Relaxed surfaces of SiC53 (F-43m)

Miller indices refer to the conventional cell with roughly a = 10.7 Å. A slab's termination, or an adsorbate's site, needn't be the most stable one. Unless it was free, the lattice is the bulk crystal's, which may come from another functional.

A (111) slab (106 C and 2 Si atoms), relaxed in r2SCAN with the first 36 atoms held:
108
Lattice="7.629 0 0 -3.8145 6.6069 0 0 0 24.624" pbc="T T F"
C 3.814 0.727 11.018
C 1.406 0.812 10.958
C 6.223 0.812 10.958
C 0 2.939 11.008
C 2.537 2.94 11.018
C 5.092 2.94 11.018
C 3.814 4.984 10.958
C -1.269 5.137 11.008
C 1.269 5.137 11.008
Si 0 0 11.532
C 2.574 0.011 11.524
C 5.055 0.011 11.524
C 1.296 2.223 11.524
C 3.814 2.202 11.535
C 6.333 2.223 11.524
C 0 4.405 11.529
C 2.537 4.373 11.524
C 5.092 4.373 11.524
C 2.545 0.004 13.092
C 5.084 0.004 13.092
C 1.276 2.202 13.092
C 3.814 2.202 13.09
C 6.353 2.202 13.092
C 0 4.405 13.089
C 2.545 4.401 13.092
C 5.084 4.401 13.092
C 0 0 13.254
C 0 1.475 13.641
C 2.545 1.469 13.61
C 5.084 1.469 13.61
C -1.273 3.669 13.609
C 1.273 3.669 13.609
C 3.814 3.668 13.61
C -2.537 5.869 13.641
C 0 5.875 13.609
C 2.537 5.869 13.641
C 0 0 7.005
C -1.272 2.205 6.99
C 1.272 2.205 6.99
C 3.814 2.202 6.97
C -2.541 4.403 6.99
C 0 4.405 7.025
C 2.541 4.403 6.99
C -1.269 6.606 6.99
C 1.269 6.606 6.99
C 2.545 1.469 7.232
C 5.084 1.469 7.232
C 3.814 3.668 7.232
C 0 1.47 7.273
C -1.272 3.67 7.273
C 1.272 3.67 7.273
C -2.542 5.872 7.273
C 0 5.874 7.273
C 2.542 5.872 7.273
C 2.55 1.472 8.929
C 5.079 1.472 8.929
C 3.814 3.663 8.929
C 0 1.474 8.955
C -1.269 3.672 8.967
C 1.269 3.672 8.967
C -2.538 5.87 8.955
C 0 5.87 8.967
C 2.538 5.87 8.955
C 1.298 0.749 9.416
C 3.814 0.734 9.434
C 6.331 0.749 9.416
C 0 2.938 9.449
C 2.543 2.937 9.434
C 5.086 2.937 9.434
C -1.27 5.138 9.449
C 1.27 5.138 9.449
C 3.814 5.108 9.416
C 0 1.474 15.216
C 2.537 1.465 15.174
C 5.092 1.465 15.174
C -1.268 3.673 15.194
C 1.268 3.673 15.194
C 3.814 3.677 15.174
C -2.538 5.87 15.216
C 0 5.869 15.194
C 2.538 5.87 15.216
C 1.279 0.738 15.55
C 6.35 0.738 15.55
C 3.814 5.13 15.55
C 3.814 0.728 15.674
C 0 2.948 15.723
C 2.538 2.939 15.674
C 5.091 2.939 15.674
C -1.261 5.133 15.723
C 1.261 5.133 15.723
C 3.814 0.75 17.301
C 0 2.753 17.289
C 2.556 2.929 17.301
C 5.073 2.929 17.301
C -1.43 5.23 17.289
C 1.43 5.23 17.289
C 2.5 0.016 17.699
C 5.129 0.016 17.699
C 1.264 2.157 17.699
C 3.814 2.202 17.653
C 6.365 2.157 17.699
C 2.578 4.434 17.699
C 5.051 4.434 17.699
C 1.268 0.732 17.99
C 6.361 0.732 17.99
C 3.814 5.142 17.99
C 0 0 18.189
Si 0 4.405 18.587

A (110) slab (159 C and 3 Si atoms), relaxed in r2SCAN:
162
Lattice="7.629 0 0 0 10.789 0 0 0 26.4311" pbc="T T F"
C 0 3.732 7.087
C 2.545 3.726 7.059
C 5.084 3.726 7.059
C 1.272 4.436 7.093
C 3.814 4.435 7.082
C 6.357 4.436 7.093
C 2.548 2.331 7.528
C 5.081 2.331 7.528
C 0 2.37 7.648
C 3.814 5.803 7.644
C 1.27 5.8 7.657
C 6.359 5.8 7.657
C 3.814 1.67 7.845
C 1.3 1.8 8.011
C 6.329 1.8 8.011
C 2.543 6.372 8.048
C 5.086 6.372 8.048
C 0 6.362 8.075
C 3.814 0.53 8.81
Si 0 10.255 8.957
C 1.383 0.854 9.175
C 6.246 0.854 9.175
C 2.537 7.364 9.198
C 5.092 7.364 9.198
C 0 7.309 9.279
C 2.587 0.078 9.403
C 5.042 0.078 9.403
C 1.251 8.164 9.396
C 6.378 8.164 9.396
C 3.814 8.058 9.469
C 0 3.689 9.699
C 2.538 3.675 9.684
C 5.091 3.675 9.684
C 1.275 4.366 9.701
C 3.814 4.354 9.697
C 6.354 4.366 9.701
C 1.253 1.698 10.627
C 6.376 1.698 10.627
C 2.531 2.549 10.632
C 5.098 2.549 10.632
C 0 2.57 10.648
C 3.814 5.494 10.626
C 3.814 9.012 10.623
C 2.555 9.916 10.626
C 5.074 9.916 10.626
C 1.27 5.49 10.657
C 6.359 5.49 10.657
C 2.535 6.34 10.681
C 5.094 6.34 10.681
C 0 6.359 10.651
C 1.274 8.985 10.676
C 6.355 8.985 10.676
C 0 9.824 10.731
C 3.814 1.8 10.807
C 3.814 4.364 11.826
C 1.265 0.848 11.922
C 6.364 0.848 11.922
C 3.814 0.866 11.948
C 2.527 3.553 11.946
C 5.102 3.553 11.946
C 0 7.232 11.928
C 2.519 7.252 11.927
C 5.11 7.252 11.927
C 1.278 8.125 11.94
C 3.814 8.121 11.95
C 6.351 8.125 11.94
C 0 10.747 11.939
C 2.543 10.771 11.944
C 5.086 10.771 11.944
C 0 3.574 11.963
C 1.264 4.498 11.961
C 6.365 4.498 11.961
C 1.265 1.767 13.216
C 3.814 1.782 13.216
C 6.364 1.767 13.216
C 0 2.672 13.216
C 2.537 2.664 13.216
C 5.092 2.664 13.216
C 1.236 5.422 13.216
Si 3.814 5.402 13.216
C 6.393 5.422 13.216
C 0 6.308 13.216
C 2.409 6.401 13.216
C 5.22 6.401 13.216
C 1.273 8.999 13.216
C 3.814 9.005 13.216
C 6.356 8.999 13.216
C 0 9.884 13.216
C 2.542 9.885 13.216
C 5.087 9.885 13.216
C 1.265 0.848 14.509
C 6.364 0.848 14.509
C 3.814 0.866 14.483
C 0 3.574 14.468
C 2.527 3.553 14.485
C 5.102 3.553 14.485
C 1.264 4.498 14.47
C 6.365 4.498 14.47
C 0 7.232 14.503
C 2.519 7.252 14.505
C 5.11 7.252 14.505
C 1.278 8.125 14.491
C 3.814 8.121 14.481
C 6.351 8.125 14.491
C 0 10.747 14.492
C 2.543 10.771 14.487
C 5.086 10.771 14.487
C 3.814 4.364 14.605
C 3.814 1.8 15.624
C 2.535 6.34 15.75
C 5.094 6.34 15.75
C 0 9.824 15.7
C 1.253 1.698 15.804
C 6.376 1.698 15.804
C 2.531 2.549 15.799
C 5.098 2.549 15.799
C 0 2.57 15.784
C 1.27 5.49 15.774
C 3.814 5.494 15.805
C 6.359 5.49 15.774
C 0 6.359 15.78
C 1.274 8.985 15.755
C 3.814 9.012 15.808
C 6.355 8.985 15.755
C 2.555 9.916 15.805
C 5.074 9.916 15.805
C 0 3.689 16.732
C 2.538 3.675 16.747
C 5.091 3.675 16.747
C 1.275 4.366 16.73
C 3.814 4.354 16.735
C 6.354 4.366 16.73
C 2.587 0.078 17.028
C 5.042 0.078 17.028
C 3.814 8.058 16.963
C 1.251 8.164 17.035
C 6.378 8.164 17.035
C 0 7.309 17.152
C 2.537 7.364 17.233
C 5.092 7.364 17.233
C 1.383 0.854 17.256
C 6.246 0.854 17.256
Si 0 10.255 17.474
C 3.814 0.53 17.621
C 1.3 1.8 18.42
C 6.329 1.8 18.42
C 0 6.362 18.356
C 2.543 6.372 18.383
C 5.086 6.372 18.383
C 3.814 1.67 18.586
C 0 2.37 18.783
C 1.27 5.8 18.775
C 3.814 5.803 18.787
C 6.359 5.8 18.775
C 2.548 2.331 18.903
C 5.081 2.331 18.903
C 0 3.732 19.345
C 1.272 4.436 19.338
C 3.814 4.435 19.349
C 6.357 4.436 19.338
C 2.545 3.726 19.372
C 5.084 3.726 19.372

A (111) slab (106 C and 2 Si atoms), relaxed in r2SCAN with the first 36 atoms held:
108
Lattice="7.629 0 0 -3.8145 6.6069 0 0 0 24.6746" pbc="T T F"
C 0 1.475 11.063
C 2.544 1.469 11.067
C 5.085 1.469 11.067
C -1.276 3.668 11.067
C 1.276 3.668 11.067
C 3.814 3.669 11.067
C -2.537 5.869 11.063
C 0 5.878 11.067
C 2.537 5.869 11.063
C 1.274 0.736 11.586
C 3.814 0.737 11.585
C 6.355 0.736 11.586
C 0 2.908 11.569
C 2.545 2.935 11.585
C 5.084 2.935 11.585
C 3.814 5.136 11.586
C -1.296 5.153 11.569
C 1.296 5.153 11.569
C 1.278 0.738 13.149
C 3.814 0.737 13.139
C 6.351 0.738 13.149
C 0 2.781 13.089
C 2.545 2.935 13.139
C 5.084 2.935 13.139
C 3.814 5.132 13.149
C -1.406 5.216 13.089
C 1.406 5.216 13.089
C 0 0 13.666
C 2.518 0.021 13.655
C 5.111 0.021 13.655
C 1.277 2.17 13.655
C 3.814 2.202 13.661
C 6.352 2.17 13.655
Si 0 4.405 13.663
C 2.574 4.415 13.655
C 5.055 4.415 13.655
Si 0 0 6.708
C 1.496 0.864 6.804
C 6.133 0.864 6.804
C 3.814 4.88 6.804
C 3.814 0.741 7.121
C 0 2.934 7.096
C 2.549 2.933 7.121
C 5.08 2.933 7.121
C -1.274 5.14 7.096
C 1.274 5.14 7.096
C 3.814 2.202 7.341
C 2.571 0.011 7.37
C 5.058 0.011 7.37
C 1.295 2.221 7.37
C 6.334 2.221 7.37
C 0 4.405 7.393
C 2.539 4.375 7.37
C 5.09 4.375 7.37
C 0 0 8.988
C -1.267 2.202 9.026
C 1.267 2.202 9.026
C 3.814 2.202 9.049
C -2.541 4.408 9.026
C 0 4.405 9.049
C 2.541 4.408 9.026
C -1.274 6.603 9.026
C 1.274 6.603 9.026
C 0 1.458 9.484
C 2.539 1.466 9.516
C 5.09 1.466 9.516
C -1.273 3.669 9.521
C 1.273 3.669 9.521
C 3.814 3.675 9.516
C -2.552 5.878 9.484
C 0 5.875 9.521
C 2.552 5.878 9.484
C 2.539 0.006 15.207
C 5.09 0.006 15.207
C 1.274 2.196 15.207
C 3.814 2.202 15.185
C 6.355 2.196 15.207
C 2.55 4.405 15.207
C 5.079 4.405 15.207
C 0 0 15.288
C 0 4.405 15.617
C 2.526 1.458 15.662
C 5.103 1.458 15.662
C 3.814 3.691 15.662
C 0 1.489 15.754
C -1.382 3.606 15.757
C 1.382 3.606 15.757
C -2.525 5.862 15.754
C 2.525 5.862 15.754
C 0 6.001 15.757
C 2.501 1.444 17.243
C 5.128 1.444 17.243
C 3.814 3.719 17.243
C 3.814 0.575 17.453
C 0 1.49 17.516
C 2.406 3.016 17.453
C 5.223 3.016 17.453
C -2.524 5.862 17.516
C 2.524 5.862 17.516
C 1.282 0.74 17.72
C 6.347 0.74 17.72
C 3.814 5.127 17.72
C 0 2.962 18.125
C -1.232 3.693 18.12
C 1.232 3.693 18.12
C -1.249 5.126 18.125
C 1.249 5.126 18.125
C 0 5.828 18.12
